Relaxed structures from a DFT study of these cases:
- tricarbonyl(cycloheptatriene)molybdenum adsorbed on a full inhibitor layer of acetic acid (bound by AcOH + OH* → C2H3O2* + H2O; 5.4 per nm²) on amorphous Al2O3 with 7.2 OH per nm²
- the reaction [C2H3O2]* + Mo(cht)(CO)3 → [C2H3O2]Mo(cht)(CO)2* + CO (Mo(cht)(CO)3 = tricarbonyl(cycloheptatriene)molybdenum) at a full inhibitor layer of acetic acid (bound by AcOH + OH* → C2H3O2* + H2O; 5.4 per nm²) on amorphous Al2O3 with 7.2 OH per nm²
- the reaction Mo(cht)(CO)3 → Mo(cht)(CO)2* + CO (Mo(cht)(CO)3 = tricarbonyl(cycloheptatriene)molybdenum) at a full inhibitor layer of acetic acid (bound by AcOH + OH* → C2H3O2* + H2O; 5.4 per nm²) on amorphous Al2O3 with 7.2 OH per nm²
- tricarbonyl(cycloheptatriene)molybdenum adsorbed on a full inhibitor layer of acetic acid (bound by AcOH + OH* → C2H3O2* + H2O; 5.4 per nm²), less one molecule per cell, on amorphous Al2O3 with 7.2 OH per nm²
- the reaction [C2H3O2]* + Mo(cht)(CO)3 → [C2H3O2]Mo(cht)(CO)2* + CO (Mo(cht)(CO)3 = tricarbonyl(cycloheptatriene)molybdenum) at a full inhibitor layer of acetic acid (bound by AcOH + OH* → C2H3O2* + H2O; 5.4 per nm²), less one molecule per cell, on amorphous Al2O3 with 7.2 OH per nm²
- the reaction Mo(cht)(CO)3 → Mo(cht)(CO)2* + CO (Mo(cht)(CO)3 = tricarbonyl(cycloheptatriene)molybdenum) at a full inhibitor layer of acetic acid (bound by AcOH + OH* → C2H3O2* + H2O; 5.4 per nm²), less one molecule per cell, on amorphous Al2O3 with 7.2 OH per nm²

They can include metastable forms and reference structures, such as a clean host or a free molecule. Learned potentials proposed many of the starting structures, and made any amorphous part.

A slab (Al36C21H34MoO69), relaxed in r2SCAN+rVV10 with the first 52 atoms held:
161
Lattice="10.3634 0 0 -0.0736 10.699 0 0 0 32.5" pbc="T T F"
H 0.559 4.656 6
H 9.607 0.713 6.199
H 5.632 10.403 6.731
O 0.467 5.129 6.829
O 9.748 10.666 6.761
H 9.216 6.821 7.071
O 5.081 10.394 7.52
H 5.85 3.325 7.611
H 1.074 0.032 7.696
O 8.667 6.339 7.703
O 9.895 2.857 7.856
O 7.309 9.059 7.923
O 7.394 1.112 8.008
O 5.21 2.731 8.013
O 2.407 3.369 8.13
Al 9.449 4.684 8.081
Al 1.776 5.05 8.104
O 2.843 6.349 8.106
Al 8.641 10.293 8.097
O 1.708 0.529 8.281
Al 1.059 2.227 8.485
Al 5.694 1.061 8.626
O 7.882 4.029 8.639
O 9.609 8.793 8.656
Al 8.473 2.212 8.85
Al 5.698 9.097 8.78
Al 8.071 7.672 8.858
O 3.776 9.044 9.201
Al 3.864 3.176 9.336
O 0.419 4.942 9.326
O 9.387 0.712 9.424
Al 3.141 7.388 9.432
O 4.031 1.361 9.509
O 6.329 7.542 9.528
Al 2.936 10.63 9.5
O 5.972 10.427 9.972
Al 6.879 4.149 10.114
O 0.801 2.328 10.245
O 5.134 4.168 10.174
Al 10.305 8.272 10.16
O 1.593 7.613 10.329
O 9.011 7.104 10.36
O 7.605 2.534 10.503
O 2.728 4.054 10.619
Al 0.226 0.58 10.739
O 4.096 6.629 10.674
Al 0.954 4.024 10.781
O 1.936 10.629 10.955
O 7.274 5.504 11.122
Al 5.875 6.843 11.183
O 9.971 9.604 11.252
Al 4.009 4.947 11.604
Al 5.89 10.153 11.63
Al 8.89 5.902 11.666
O 10.04 4.527 11.907
Al 8.069 1.899 12.09
Al 2.004 7.335 12.117
O 6.383 8.495 12.139
O 9.734 1.286 12.234
O 6.906 0.642 12.53
O 2.441 5.68 12.548
O 5.291 5.936 12.614
O 4.46 10.626 12.59
Al 2.575 10.485 12.685
O 0.345 7.513 12.764
O 4.426 3.655 12.919
Al 10.076 9.159 12.931
O 2.901 8.615 13.041
O 7.701 3.257 13.159
O 2.349 1.494 13.303
O 8.588 5.931 13.407
O 0.892 10.264 13.549
Al 0.441 1.28 13.721
Al 6.058 3.56 13.727
Al 9.484 4.315 13.782
Al 5.657 0.482 13.94
Al 6.941 8.603 13.867
O 8.714 8.591 13.915
Al 3.548 2.52 14.089
O 0.155 2.928 14.24
Al 2.119 5.381 14.267
Al 5.074 6.165 14.299
Al 9.676 6.972 14.417
O 5.34 2.086 14.495
O 0.424 5.546 14.597
O 5.493 7.856 14.635
Al 3.654 8.362 14.678
O 3.413 6.504 14.825
O 6.795 10.16 14.766
O 2.712 3.85 14.947
O 6.097 4.895 14.976
O 4.13 10.249 15.1
O 9.536 0.924 15.246
O 8.703 4.011 15.501
O 0.427 8.055 15.478
H 2.084 3.543 15.666
O 3.283 1.428 15.843
O 8.355 6.732 15.815
Al 8.144 10.63 15.832
Al 9.769 2.632 15.922
Al 7.541 5.162 16.01
C 3.739 0.312 16.09
O 2.486 8.563 16.061
C 1.369 7.992 16.298
H 8.259 7.536 16.372
O 0.959 3.038 16.746
O 8.329 9.159 16.859
O 7.28 0.955 16.998
H 5.442 7.093 17.039
H 4.415 5.654 17.243
H 1.895 6.351 17.502
C 3.811 10.555 17.5
O 8.842 2.432 17.556
C 1.247 7.233 17.574
H 4.262 9.573 17.586
O 7.042 5.056 17.69
H 0.228 6.901 17.748
C 7.772 1.829 17.797
C 5.042 6.381 17.769
C 1.566 3.223 17.911
H 4.514 0.587 18.01
O 2.498 4.007 17.995
C 8.916 9.329 18.047
H 2.838 10.566 17.993
O 9.619 10.299 18.263
C 6.166 5.661 18.446
H 1.615 7.835 18.407
H 4.432 6.909 18.499
H 8.534 7.286 18.641
H 0.737 1.439 18.799
H 6.013 2.484 18.753
C 7.005 2.123 19.038
C 1.066 2.436 19.085
C 8.582 8.289 19.067
H 0.192 2.949 19.494
H 7.584 8.507 19.46
H 6.861 1.198 19.6
H 7.5 2.88 19.639
O 6.29 5.62 19.671
H 1.835 2.401 19.854
H 2.552 5.603 19.874
H 9.28 8.318 19.899
O 5.154 9.474 20.234
H 4.066 3.928 20.386
C 5.222 8.368 20.611
C 2.999 5.658 20.86
C 3.881 4.654 21.175
H 1.842 7.383 21.323
Mo 5.318 6.589 21.391
C 2.45 6.648 21.853
C 7.019 7.271 21.994
C 4.712 4.502 22.333
O 8.053 7.699 22.321
H 5.31 3.599 22.373
H 1.785 6.152 22.573
C 3.577 7.377 22.564
H 3.423 8.44 22.715
C 4.936 5.434 23.368
C 4.448 6.762 23.485
H 5.679 5.139 24.101
H 4.914 7.37 24.252

A slab (Al36C20H32MoO69), relaxed in r2SCAN+rVV10 with the first 52 atoms held:
158
Lattice="10.3634 0 0 -0.0736 10.699 0 0 0 32.5" pbc="T T F"
H 0.559 4.656 6
H 9.607 0.713 6.199
H 5.632 10.403 6.731
O 0.467 5.129 6.829
O 9.748 10.666 6.761
H 9.216 6.821 7.071
O 5.081 10.394 7.52
H 5.85 3.325 7.611
H 1.074 0.032 7.696
O 8.667 6.339 7.703
O 9.895 2.857 7.856
O 7.309 9.059 7.923
O 7.394 1.112 8.008
O 5.21 2.731 8.013
O 2.407 3.369 8.13
Al 9.449 4.684 8.081
Al 1.776 5.05 8.104
O 2.843 6.349 8.106
Al 8.641 10.293 8.097
O 1.708 0.529 8.281
Al 1.059 2.227 8.485
Al 5.694 1.061 8.626
O 7.882 4.029 8.639
O 9.609 8.793 8.656
Al 8.473 2.212 8.85
Al 5.698 9.097 8.78
Al 8.071 7.672 8.858
O 3.776 9.044 9.201
Al 3.864 3.176 9.336
O 0.419 4.942 9.326
O 9.387 0.712 9.424
Al 3.141 7.388 9.432
O 4.031 1.361 9.509
O 6.329 7.542 9.528
Al 2.936 10.63 9.5
O 5.972 10.427 9.972
Al 6.879 4.149 10.114
O 0.801 2.328 10.245
O 5.134 4.168 10.174
Al 10.305 8.272 10.16
O 1.593 7.613 10.329
O 9.011 7.104 10.36
O 7.605 2.534 10.503
O 2.728 4.054 10.619
Al 0.226 0.58 10.739
O 4.096 6.629 10.674
Al 0.954 4.024 10.781
O 1.936 10.629 10.955
O 7.274 5.504 11.122
Al 5.875 6.843 11.183
O 9.971 9.604 11.252
Al 4.009 4.947 11.604
Al 5.891 10.171 11.637
Al 8.895 5.906 11.676
O 10.041 4.508 11.93
Al 8.072 1.855 12.107
Al 1.969 7.301 12.099
O 6.369 8.488 12.126
O 9.759 1.271 12.292
O 2.43 5.659 12.548
O 4.411 10.594 12.512
O 6.843 0.672 12.569
O 5.274 5.945 12.621
O 0.288 7.468 12.725
Al 2.563 10.402 12.672
O 4.525 3.639 12.813
Al 10.041 9.134 12.917
O 2.875 8.528 13.024
O 2.347 1.439 13.234
O 7.717 3.203 13.216
O 8.563 5.904 13.418
O 0.892 10.18 13.552
Al 3.515 2.58 13.779
Al 6.067 3.457 13.779
Al 9.463 4.289 13.794
Al 6.899 8.541 13.848
Al 0.479 1.175 13.875
O 8.682 8.585 13.919
Al 5.435 0.372 14.015
Al 2.098 5.394 14.266
Al 5.077 6.113 14.312
O 0.178 2.888 14.359
Al 9.651 6.959 14.418
O 5.121 2.033 14.511
O 0.399 5.517 14.597
O 5.477 7.787 14.647
H 1.525 3.319 14.699
O 2.5 3.712 14.722
Al 3.634 8.32 14.675
O 6.669 10.078 14.725
O 3.417 6.412 14.879
O 6.076 4.818 15.004
O 4.013 10.13 14.954
O 9.306 0.903 15.178
O 0.439 8.009 15.441
H 3.3 10.584 15.438
O 8.689 4.019 15.508
O 1.673 0.909 15.704
O 8.289 6.751 15.784
Al 7.982 10.561 15.774
Al 9.549 2.532 15.943
Al 7.525 5.164 16.037
O 2.491 8.503 16.101
C 1.294 8.163 16.346
H 8.249 7.496 16.416
C 1.51 1.452 16.821
O 7.04 0.857 16.91
O 8.293 9.203 16.916
O 0.629 2.354 17.04
O 8.473 2.443 17.509
H 3.022 5.057 17.588
H 2.993 0.196 17.74
C 7.49 1.71 17.747
O 6.872 5.121 17.706
C 0.936 7.975 17.775
H 0.04 7.367 17.882
C 2.364 1.05 17.982
H 0.744 4.92 18.23
H 0.768 8.954 18.23
C 8.611 9.561 18.161
H 2.986 1.898 18.275
H 1.771 7.516 18.303
O 8.943 5.509 18.426
O 9.276 10.556 18.388
C 2.815 4.607 18.554
C 7.753 5.354 18.66
H 1.708 0.815 18.822
H 5.928 2.529 18.898
C 1.471 4.528 18.929
H 4.899 4.652 18.943
C 6.765 1.841 19.043
H 7.025 8.439 19.046
H 8.632 7.723 19.211
C 8.077 8.663 19.23
H 6.358 0.878 19.345
C 3.963 4.277 19.346
H 7.43 2.24 19.804
O 4.387 8.163 19.864
C 7.198 5.428 20.054
H 6.315 6.068 20.09
C 0.932 4.105 20.187
C 3.76 7.231 20.154
H 8.213 9.121 20.206
H 10.258 4.39 20.326
H 6.89 4.431 20.371
C 3.988 3.698 20.603
Mo 2.619 5.706 20.63
H 2.821 1.872 20.674
H 7.957 5.799 20.739
C 1.22 7.067 20.894
O 0.429 7.899 21.03
H 4.951 3.683 21.101
C 2.914 2.826 21.208
C 1.596 3.555 21.264
H 3.213 2.582 22.228
H 1.024 3.459 22.18
C 3.163 5.903 22.525
O 3.502 5.962 23.624

A slab (Al36C20H32MoO69), relaxed in r2SCAN+rVV10 with the first 52 atoms held:
158
Lattice="10.3634 0 0 -0.0736 10.699 0 0 0 32.5" pbc="T T F"
H 0.559 4.656 6
H 9.607 0.713 6.199
H 5.632 10.403 6.731
O 0.467 5.129 6.829
O 9.748 10.666 6.761
H 9.216 6.821 7.071
O 5.081 10.394 7.52
H 5.85 3.325 7.611
H 1.074 0.032 7.696
O 8.667 6.339 7.703
O 9.895 2.857 7.856
O 7.309 9.059 7.923
O 7.394 1.112 8.008
O 5.21 2.731 8.013
O 2.407 3.369 8.13
Al 9.449 4.684 8.081
Al 1.776 5.05 8.104
O 2.843 6.349 8.106
Al 8.641 10.293 8.097
O 1.708 0.529 8.281
Al 1.059 2.227 8.485
Al 5.694 1.061 8.626
O 7.882 4.029 8.639
O 9.609 8.793 8.656
Al 8.473 2.212 8.85
Al 5.698 9.097 8.78
Al 8.071 7.672 8.858
O 3.776 9.044 9.201
Al 3.864 3.176 9.336
O 0.419 4.942 9.326
O 9.387 0.712 9.424
Al 3.141 7.388 9.432
O 4.031 1.361 9.509
O 6.329 7.542 9.528
Al 2.936 10.63 9.5
O 5.972 10.427 9.972
Al 6.879 4.149 10.114
O 0.801 2.328 10.245
O 5.134 4.168 10.174
Al 10.305 8.272 10.16
O 1.593 7.613 10.329
O 9.011 7.104 10.36
O 7.605 2.534 10.503
O 2.728 4.054 10.619
Al 0.226 0.58 10.739
O 4.096 6.629 10.674
Al 0.954 4.024 10.781
O 1.936 10.629 10.955
O 7.274 5.504 11.122
Al 5.875 6.843 11.183
O 9.971 9.604 11.252
Al 4.009 4.947 11.604
Al 5.893 10.166 11.637
Al 8.894 5.897 11.669
O 10.044 4.502 11.929
Al 8.068 1.858 12.108
Al 1.972 7.301 12.097
O 6.362 8.483 12.133
O 9.755 1.263 12.301
O 4.406 10.599 12.501
O 6.833 0.682 12.56
O 2.431 5.662 12.554
O 5.276 5.944 12.626
O 0.302 7.483 12.744
Al 2.566 10.403 12.67
O 4.526 3.639 12.807
Al 10.043 9.148 12.915
O 2.877 8.531 13.012
O 2.335 1.445 13.213
O 7.71 3.201 13.223
O 8.569 5.896 13.407
O 0.9 10.177 13.575
Al 3.504 2.583 13.764
Al 6.059 3.455 13.786
Al 9.469 4.291 13.799
Al 0.485 1.175 13.878
Al 6.897 8.534 13.864
O 8.678 8.599 13.884
Al 5.422 0.375 14.004
Al 2.092 5.407 14.277
Al 5.074 6.119 14.317
O 0.182 2.884 14.362
Al 9.645 6.976 14.396
O 5.101 2.034 14.509
O 0.391 5.53 14.598
H 1.518 3.328 14.677
O 2.496 3.72 14.707
O 5.457 7.797 14.652
Al 3.613 8.319 14.669
O 6.66 10.091 14.703
O 3.413 6.422 14.885
O 3.998 10.132 14.939
O 6.068 4.817 15.024
O 9.342 0.885 15.229
O 8.7 4.006 15.513
O 0.314 8.025 15.535
H 3.311 10.594 15.452
O 1.735 0.993 15.704
O 8.176 6.806 15.679
Al 7.936 10.61 15.776
Al 9.581 2.531 15.969
Al 7.547 5.176 16.012
O 2.414 8.546 16.045
C 1.183 8.444 16.335
H 8.225 7.474 16.387
O 6.981 1.018 16.781
C 1.684 1.678 16.754
O 8.102 9.252 16.933
O 0.709 2.457 17.034
H 3.735 1.935 17.208
H 2.314 6.279 17.345
O 8.537 2.395 17.555
H 4.652 6.224 17.574
H 0.185 9.795 17.612
C 2.829 1.587 17.715
C 7.443 1.793 17.687
H 4.467 4.49 17.728
C 0.762 8.871 17.698
O 7.174 5.034 17.756
H 2.997 0.541 17.981
C 2.694 5.662 18.15
O 9.212 5.863 18.117
H 0.102 8.117 18.129
C 4.182 5.449 18.184
C 8.015 9.44 18.249
H 6.798 7.655 18.341
H 1.62 9.039 18.337
C 8.217 5.285 18.533
H 2.657 2.178 18.609
H 0.724 5.065 18.558
H 6.113 2.978 18.813
O 8.502 10.406 18.802
C 6.602 2.004 18.899
C 1.758 4.946 18.862
H 5.853 1.221 18.98
C 7.265 8.381 19.003
C 4.708 5.578 19.59
H 6.501 8.87 19.609
O 3.809 9.163 19.648
H 5.612 6.161 19.713
H 7.957 7.885 19.686
H 7.235 2.016 19.783
H 8.752 3.902 20.014
C 8.139 4.806 19.952
C 3.335 8.163 19.988
C 1.949 4.186 20.062
H 7.128 4.556 20.26
H 1.07 3.676 20.44
Mo 2.633 6.401 20.522
H 8.578 5.552 20.612
C 4.335 4.809 20.679
C 0.823 7.145 20.799
C 3.09 4.123 20.873
O 10.141 7.592 21.001
H 4.98 4.835 21.551
H 2.988 3.579 21.804
C 2.933 6.918 22.396
O 3.07 7.238 23.496

A slab (Al36C20H32MoO69), relaxed in r2SCAN+rVV10 with the first 52 atoms held:
158
Lattice="10.3634 0 0 -0.0736 10.699 0 0 0 32.5" pbc="T T F"
H 0.559 4.656 6
H 9.607 0.713 6.199
H 5.632 10.403 6.731
O 0.467 5.129 6.829
O 9.748 10.666 6.761
H 9.216 6.821 7.071
O 5.081 10.394 7.52
H 5.85 3.325 7.611
H 1.074 0.032 7.696
O 8.667 6.339 7.703
O 9.895 2.857 7.856
O 7.309 9.059 7.923
O 7.394 1.112 8.008
O 5.21 2.731 8.013
O 2.407 3.369 8.13
Al 9.449 4.684 8.081
Al 1.776 5.05 8.104
O 2.843 6.349 8.106
Al 8.641 10.293 8.097
O 1.708 0.529 8.281
Al 1.059 2.227 8.485
Al 5.694 1.061 8.626
O 7.882 4.029 8.639
O 9.609 8.793 8.656
Al 8.473 2.212 8.85
Al 5.698 9.097 8.78
Al 8.071 7.672 8.858
O 3.776 9.044 9.201
Al 3.864 3.176 9.336
O 0.419 4.942 9.326
O 9.387 0.712 9.424
Al 3.141 7.388 9.432
O 4.031 1.361 9.509
O 6.329 7.542 9.528
Al 2.936 10.63 9.5
O 5.972 10.427 9.972
Al 6.879 4.149 10.114
O 0.801 2.328 10.245
O 5.134 4.168 10.174
Al 10.305 8.272 10.16
O 1.593 7.613 10.329
O 9.011 7.104 10.36
O 7.605 2.534 10.503
O 2.728 4.054 10.619
Al 0.226 0.58 10.739
O 4.096 6.629 10.674
Al 0.954 4.024 10.781
O 1.936 10.629 10.955
O 7.274 5.504 11.122
Al 5.875 6.843 11.183
O 9.971 9.604 11.252
Al 4.009 4.947 11.604
Al 5.894 10.171 11.639
Al 8.894 5.907 11.678
O 10.04 4.509 11.927
Al 8.076 1.851 12.104
Al 1.973 7.303 12.102
O 6.377 8.491 12.133
O 9.761 1.268 12.29
O 2.431 5.659 12.545
O 4.417 10.592 12.523
O 6.852 0.663 12.576
O 5.268 5.948 12.617
O 0.293 7.471 12.733
Al 2.565 10.399 12.669
O 4.537 3.624 12.785
Al 10.044 9.134 12.92
O 2.876 8.532 13.032
O 2.348 1.438 13.211
O 7.726 3.2 13.21
O 8.565 5.904 13.423
O 0.895 10.18 13.558
Al 3.522 2.574 13.754
Al 6.07 3.453 13.757
Al 9.465 4.287 13.789
Al 0.485 1.176 13.867
Al 6.905 8.555 13.859
O 8.689 8.583 13.933
Al 5.443 0.368 14.027
O 0.193 2.892 14.34
Al 2.106 5.395 14.267
Al 5.079 6.121 14.308
Al 9.656 6.954 14.426
O 5.124 2.033 14.504
O 0.405 5.513 14.593
H 1.529 3.324 14.651
O 2.511 3.711 14.689
O 5.486 7.794 14.653
Al 3.631 8.323 14.691
O 6.687 10.092 14.757
O 3.419 6.426 14.866
O 6.084 4.815 14.959
O 4.022 10.127 14.975
O 9.333 0.915 15.185
H 3.298 10.597 15.43
O 8.698 4.003 15.512
O 0.444 7.998 15.466
O 1.722 0.98 15.682
O 8.308 6.725 15.808
Al 8.014 10.575 15.795
Al 9.603 2.54 15.945
Al 7.512 5.143 16.013
O 2.491 8.484 16.135
H 8.267 7.459 16.448
C 1.321 8.05 16.363
C 1.693 1.678 16.722
O 8.353 9.22 16.936
O 7.112 0.871 16.975
O 0.736 2.483 16.999
H 3.612 2.312 17.296
O 8.581 2.438 17.538
O 6.734 5.049 17.608
H 3.281 0.618 17.683
C 2.85 1.618 17.666
C 7.558 1.76 17.776
H 0.09 7.039 17.799
C 1.015 7.612 17.758
H 1.849 7.017 18.131
C 8.815 9.574 18.132
O 9.564 10.524 18.283
H 0.936 8.5 18.39
O 3.336 5.01 18.559
O 8.627 5.582 18.646
H 2.558 1.935 18.663
C 7.424 5.348 18.682
H 5.891 2.566 18.776
C 6.789 1.996 19.03
H 0.008 3.809 19.099
H 8.613 7.701 19.147
C 8.309 8.742 19.27
H 7.217 8.758 19.263
H 6.459 1.051 19.458
C 2.907 4.546 19.526
H 0.396 1.573 19.717
H 7.382 2.563 19.744
C 6.616 5.433 19.945
H 6.08 6.386 19.947
H 5.856 4.655 19.984
C 0.088 3.599 20.16
H 8.683 9.131 20.213
C 0.312 2.291 20.525
H 10.168 5.681 20.508
H 7.259 5.391 20.821
O 4.165 1.341 21.047
C 0.066 4.757 21.008
C 3.462 2.258 21.084
Mo 2.21 3.779 21.207
H 0.365 0.691 21.921
C 0.119 1.752 21.921
C 3.63 4.817 22.071
H 9.433 1.837 22.232
C 0.457 4.852 22.35
O 4.481 5.445 22.544
H 0.478 5.852 22.77
C 1.029 2.461 22.894
C 0.971 3.809 23.192
H 1.602 1.843 23.576
H 1.473 4.148 24.091

A slab (Al36C10H24O66), relaxed in r2SCAN+rVV10 with the first 52 atoms held:
136
Lattice="10.3634 0 0 -0.0736 10.699 0 0 0 27.5" pbc="T T F"
H 0.559 4.656 6
H 9.607 0.713 6.199
H 5.632 10.403 6.731
O 0.467 5.129 6.829
O 9.748 10.666 6.761
H 9.216 6.821 7.071
O 5.081 10.394 7.52
H 5.85 3.325 7.611
H 1.074 0.032 7.696
O 8.667 6.339 7.703
O 9.895 2.857 7.856
O 7.309 9.059 7.923
O 7.394 1.112 8.008
O 5.21 2.731 8.013
O 2.407 3.369 8.13
Al 9.449 4.684 8.081
Al 1.776 5.05 8.104
O 2.843 6.349 8.106
Al 8.641 10.293 8.097
O 1.708 0.529 8.281
Al 1.059 2.227 8.485
Al 5.694 1.061 8.626
O 7.882 4.029 8.639
O 9.609 8.793 8.656
Al 8.473 2.212 8.85
Al 5.698 9.097 8.78
Al 8.071 7.672 8.858
O 3.776 9.044 9.201
Al 3.864 3.176 9.336
O 0.419 4.942 9.326
O 9.387 0.712 9.424
Al 3.141 7.388 9.432
O 4.031 1.361 9.509
O 6.329 7.542 9.528
Al 2.936 10.63 9.5
O 5.972 10.427 9.972
Al 6.879 4.149 10.114
O 0.801 2.328 10.245
O 5.134 4.168 10.174
Al 10.305 8.272 10.16
O 1.593 7.613 10.329
O 9.011 7.104 10.36
O 7.605 2.534 10.503
O 2.728 4.054 10.619
Al 0.226 0.58 10.739
O 4.096 6.629 10.674
Al 0.954 4.024 10.781
O 1.936 10.629 10.955
O 7.274 5.504 11.122
Al 5.875 6.843 11.183
O 9.971 9.604 11.252
Al 4.009 4.947 11.604
Al 5.892 10.173 11.639
Al 8.893 5.905 11.675
O 10.04 4.51 11.927
Al 8.074 1.853 12.104
Al 1.974 7.305 12.102
O 6.374 8.49 12.13
O 9.76 1.27 12.287
O 2.432 5.661 12.543
O 4.416 10.593 12.526
O 6.851 0.665 12.575
O 5.27 5.946 12.616
O 0.296 7.475 12.735
Al 2.564 10.404 12.673
O 4.532 3.627 12.796
Al 10.046 9.137 12.921
O 2.876 8.534 13.035
O 2.349 1.439 13.226
O 7.724 3.204 13.208
O 8.566 5.908 13.419
O 0.894 10.187 13.56
Al 3.523 2.574 13.771
Al 6.071 3.456 13.761
Al 9.464 4.289 13.788
Al 0.478 1.182 13.863
Al 6.905 8.55 13.852
O 8.689 8.586 13.932
Al 5.445 0.367 14.03
O 0.191 2.895 14.342
Al 2.106 5.392 14.261
Al 5.079 6.12 14.307
Al 9.658 6.954 14.422
O 5.13 2.033 14.51
O 0.406 5.515 14.589
H 1.534 3.323 14.674
O 2.511 3.713 14.704
O 5.486 7.792 14.651
Al 3.634 8.326 14.692
O 6.688 10.085 14.748
O 3.419 6.421 14.867
O 6.084 4.819 14.968
O 4.021 10.13 14.981
O 9.328 0.916 15.17
H 3.298 10.596 15.443
O 8.692 4.009 15.506
O 0.454 8.006 15.452
O 1.739 0.981 15.734
O 8.322 6.725 15.809
Al 8.028 10.551 15.779
Al 9.587 2.541 15.943
Al 7.516 5.15 16.02
O 2.497 8.47 16.141
C 1.336 7.998 16.344
H 8.273 7.477 16.431
C 1.629 1.634 16.797
O 8.387 9.191 16.905
O 7.102 0.801 16.978
O 0.69 2.475 17.013
O 8.519 2.428 17.507
H 3.499 0.907 17.575
O 6.746 5.101 17.62
C 7.506 1.738 17.744
H 0.113 6.886 17.721
C 1.056 7.427 17.695
C 2.614 1.445 17.909
H 1.875 6.759 17.966
C 8.94 9.541 18.066
O 9.691 10.494 18.162
H 2.883 2.414 18.329
H 1.049 8.241 18.425
H 5.838 2.636 18.65
H 2.112 0.873 18.693
C 7.466 5.352 18.695
O 8.679 5.484 18.669
C 6.69 2.025 18.96
H 8.756 7.652 19.069
C 8.517 8.704 19.234
H 7.431 8.774 19.335
H 6.303 1.099 19.383
H 7.276 2.578 19.689
H 6.124 6.466 19.899
H 5.894 4.735 20.027
C 6.653 5.512 19.952
H 8.998 9.057 20.142
H 7.299 5.509 20.826

A slab (Al36C10H24O66), relaxed in r2SCAN+rVV10 with the first 52 atoms held:
136
Lattice="10.3634 0 0 -0.0736 10.699 0 0 0 27.5" pbc="T T F"
H 0.559 4.656 6
H 9.607 0.713 6.199
H 5.632 10.403 6.731
O 0.467 5.129 6.829
O 9.748 10.666 6.761
H 9.216 6.821 7.071
O 5.081 10.394 7.52
H 5.85 3.325 7.611
H 1.074 0.032 7.696
O 8.667 6.339 7.703
O 9.895 2.857 7.856
O 7.309 9.059 7.923
O 7.394 1.112 8.008
O 5.21 2.731 8.013
O 2.407 3.369 8.13
Al 9.449 4.684 8.081
Al 1.776 5.05 8.104
O 2.843 6.349 8.106
Al 8.641 10.293 8.097
O 1.708 0.529 8.281
Al 1.059 2.227 8.485
Al 5.694 1.061 8.626
O 7.882 4.029 8.639
O 9.609 8.793 8.656
Al 8.473 2.212 8.85
Al 5.698 9.097 8.78
Al 8.071 7.672 8.858
O 3.776 9.044 9.201
Al 3.864 3.176 9.336
O 0.419 4.942 9.326
O 9.387 0.712 9.424
Al 3.141 7.388 9.432
O 4.031 1.361 9.509
O 6.329 7.542 9.528
Al 2.936 10.63 9.5
O 5.972 10.427 9.972
Al 6.879 4.149 10.114
O 0.801 2.328 10.245
O 5.134 4.168 10.174
Al 10.305 8.272 10.16
O 1.593 7.613 10.329
O 9.011 7.104 10.36
O 7.605 2.534 10.503
O 2.728 4.054 10.619
Al 0.226 0.58 10.739
O 4.096 6.629 10.674
Al 0.954 4.024 10.781
O 1.936 10.629 10.955
O 7.274 5.504 11.122
Al 5.875 6.843 11.183
O 9.971 9.604 11.252
Al 4.009 4.947 11.604
Al 5.891 10.172 11.639
Al 8.894 5.906 11.676
O 10.04 4.509 11.928
Al 8.073 1.852 12.104
Al 1.973 7.305 12.101
O 6.372 8.49 12.129
O 9.759 1.27 12.287
O 2.431 5.661 12.543
O 4.414 10.591 12.525
O 6.849 0.665 12.574
O 5.27 5.946 12.617
O 0.293 7.472 12.73
Al 2.563 10.402 12.673
O 4.531 3.628 12.798
Al 10.045 9.135 12.921
O 2.874 8.533 13.036
O 2.348 1.438 13.227
O 7.722 3.202 13.209
O 8.564 5.905 13.419
O 0.893 10.186 13.559
Al 3.52 2.575 13.771
Al 6.069 3.455 13.763
Al 9.465 4.288 13.789
Al 0.478 1.181 13.863
Al 6.903 8.55 13.851
O 8.687 8.584 13.929
Al 5.442 0.367 14.028
O 0.191 2.893 14.344
Al 2.104 5.392 14.261
Al 5.078 6.119 14.308
Al 9.655 6.953 14.422
O 5.127 2.032 14.51
O 0.405 5.515 14.59
H 1.529 3.323 14.673
O 2.508 3.713 14.703
O 5.484 7.792 14.652
Al 3.632 8.325 14.692
O 6.686 10.085 14.745
O 3.418 6.42 14.869
O 6.083 4.818 14.972
O 4.018 10.129 14.98
O 9.329 0.913 15.174
O 0.453 8.009 15.443
H 3.295 10.596 15.442
O 8.692 4.006 15.506
O 1.74 0.981 15.735
O 8.321 6.725 15.807
Al 8.024 10.552 15.778
Al 9.587 2.54 15.945
Al 7.518 5.149 16.022
O 2.494 8.468 16.142
C 1.331 8 16.34
H 8.27 7.476 16.429
C 1.632 1.637 16.796
O 8.377 9.188 16.901
O 7.095 0.804 16.973
O 0.69 2.474 17.015
O 8.518 2.422 17.508
H 3.495 0.892 17.575
O 6.765 5.094 17.632
C 7.504 1.734 17.744
H 0.102 6.88 17.702
C 1.037 7.435 17.691
C 2.626 1.461 17.902
H 1.86 6.784 17.986
C 8.9 9.534 18.076
O 9.643 10.491 18.196
H 2.924 2.437 18.283
H 1 8.255 18.412
O 8.721 5.466 18.64
H 2.125 0.93 18.715
H 5.858 2.656 18.663
C 7.511 5.317 18.694
C 6.691 2.016 18.963
H 8.756 7.643 19.077
C 8.458 8.682 19.226
H 7.367 8.7 19.275
H 6.281 1.093 19.367
H 7.288 2.541 19.703
H 5.854 4.808 19.985
C 6.743 5.435 19.984
H 6.414 6.473 20.082
H 8.881 9.058 20.154
H 7.39 5.204 20.827
